Relaxed structures from a DFT study of rutile TiO2 with 1 Al for Ti and 1 interstitial H in 8 formula units; lowest arrangement found, (110) film clamped to the lattice of RuO2

They can include metastable forms, forms that only their symmetry keeps from distorting, and reference structures, such as a clean host or a free molecule. Many lattices were held, and may come from another functional. Learned potentials proposed many of the starting structures, and made any amorphous part.

A crystal, started in the rutile structure (1 Al, 1 H, 16 O and 7 Ti atoms), relaxed in PBEsol while clamped as a (110) film:
25
Lattice="4.5871 4.5135 0 4.4931 -4.3744 -0.0048 -4.5429 -0.079 -6.1851" pbc="T T T"
O 1.507 1.217 -6.162
O -3.023 1.288 -6.16
O 3.064 -1.132 -6.115
H 2.458 -0.337 -6.142
Ti 2.345 2.16 -4.801
Al 2.278 -2.19 -4.659
O -0.832 0.904 -4.669
O 0.949 3.539 -4.656
O 0.869 -0.942 -4.607
O 3.777 0.983 -4.603
Ti 0.02 -0.082 -3.235
Ti 4.667 0.059 -3.19
O 1.458 -3.126 -3.123
O 3.176 -1.289 -3.144
O 1.446 1.331 -3.124
O 3.174 3.184 -3.065
Ti 2.396 -2.191 -1.736
Ti 2.248 2.234 -1.736
O 0.917 -0.913 -1.558
O 3.73 -3.483 -1.508
O 5.393 -0.821 -1.537
O 3.726 0.997 -1.529
Ti 0.27 0.049 -0.101
Ti 4.438 0.127 -0.06
O 3.126 -1.28 -0.022

A crystal, started in the rutile structure (1 Al, 1 H, 16 O and 7 Ti atoms), relaxed in r2SCAN+rVV10 while clamped as a (110) film:
25
Lattice="4.5674 4.5089 0.0059 4.4925 -4.3787 -0.0043 -4.5314 -0.0726 -6.2129" pbc="T T T"
H 2.472 -0.374 -6.162
O 1.494 1.248 -6.2
O -3.02 1.299 -6.182
O 3.07 -1.151 -6.134
Ti 2.34 2.173 -4.815
Al 2.276 -2.196 -4.667
O -0.833 0.909 -4.688
O 0.943 3.546 -4.67
O 0.882 -0.929 -4.636
O 3.76 0.973 -4.634
O 3.168 -1.294 -3.156
Ti 0.035 -0.086 -3.239
Ti 4.629 0.046 -3.189
O 1.453 -3.117 -3.148
O 1.442 1.336 -3.134
O 3.171 3.175 -3.086
Ti 2.373 -2.217 -1.736
Ti 2.24 2.234 -1.736
O 0.918 -0.903 -1.564
O 5.397 -0.818 -1.55
O 3.721 -3.49 -1.518
O 3.715 0.99 -1.537
Ti 0.269 0.054 -0.087
O 3.131 -1.279 -0.021
Ti 4.429 0.132 -0.041

A crystal, started in the rutile structure (1 Al, 1 H, 16 O and 7 Ti atoms), relaxed in LDA while clamped as a (110) film:
25
Lattice="4.531 4.4607 0.0035 4.4781 -4.3309 -0.0043 -4.5055 -0.0719 -6.1541" pbc="T T T"
O 3.035 -1.102 -6.088
H 2.43 -0.296 -6.118
O 1.514 1.191 -6.14
O -2.993 1.276 -6.134
Ti 2.34 2.149 -4.754
Al 2.269 -2.158 -4.631
O 0.856 -0.931 -4.595
O -0.822 0.91 -4.645
O 3.756 0.974 -4.589
O 0.917 3.488 -4.634
Ti 0.023 -0.082 -3.204
Ti 4.622 0.048 -3.152
O 1.465 -3.096 -3.113
O 3.148 -1.266 -3.128
O 1.437 1.305 -3.111
O 3.125 3.146 -3.061
Ti 2.385 -2.182 -1.711
Ti 2.212 2.196 -1.707
O 0.901 -0.917 -1.554
O 3.727 -3.448 -1.509
O 5.35 -0.823 -1.533
O 3.705 0.992 -1.526
Ti 0.267 0.024 -0.086
O 3.1 -1.261 -0.028
Ti 4.41 0.135 -0.04
